Relaxed crystal structures

CoPS (Pmn21), relaxed in PBE:
{"group": "Pmn2_1", "cell": {"a": 3.395, "b": 4.439, "c": 5.406}, "sites": [["Co", "2a", 0, 0.7541, 0], ["P", "2a", 0, 0.9539, 0.3772], ["S", "2a", 0, 0.5554, 0.6194]]}

LiCu2PS4 (Pmn21), relaxed in PBE:
{"group": "Pmn2_1", "cell": {"a": 7.637, "b": 6.296, "c": 6.104}, "sites": [["Cu", "4b", 0.247, 0.3204, 0.01], ["Li", "2a", 0, 0.1505, 0.4993], ["P", "2a", 0, 0.8185, 0.0036], ["S", "2a", 0, 0.136, 0.9019], ["S", "2a", 0, 0.7967, 0.3465], ["S", "4b", 0.2761, 0.3335, 0.3838]]}

CuInP2S6 (Cc), relaxed in PBE:
{"group": "Cc", "cell": {"a": 6.168, "b": 10.684, "c": 15.609, "beta": 106.07}, "sites": [["Cu", "4a", 0.563, 0.3359, 0.345], ["In", "4a", 0.4825, 0.0025, 0.2312], ["P", "4a", 0.545, 0.6691, 0.3197], ["P", "4a", 0.4389, 0.6691, 0.1693], ["S", "4a", 0.7137, 0.8359, 0.3607], ["S", "4a", 0.2537, 0.6556, 0.3609], ["S", "4a", 0.7543, 0.5159, 0.361], ["S", "4a", 0.731, 0.6746, 0.133], ["S", "4a", 0.2466, 0.825, 0.1334], ["S", "4a", 0.2633, 0.5076, 0.1333]]}

NiFeP2S2 (P21), relaxed in PBE:
{"group": "P2_1", "cell": {"a": 5.478, "b": 5.437, "c": 5.459, "beta": 89.36}, "sites": [["Fe", "2a", 0.2483, 0, 0.0056], ["Ni", "2a", 0.7541, 0.0007, 0.504], ["P", "2a", 0.8626, 0.6123, 0.6236], ["P", "2a", 0.1227, 0.6223, 0.1017], ["S", "2a", 0.6413, 0.3912, 0.3768], ["S", "2a", 0.3679, 0.3844, 0.893]]}

LaPS (Imm2), relaxed in PBE:
{"group": "Imm2", "cell": {"a": 3.84, "b": 17.543, "c": 4.074}, "sites": [["La", "4d", 0, 0.1429, 0.96], ["S", "4d", 0, 0.3142, 0.9632], ["P", "2a", 0, 0, 0.4153], ["P", "2b", 0, 0.5, 0.5696]]}
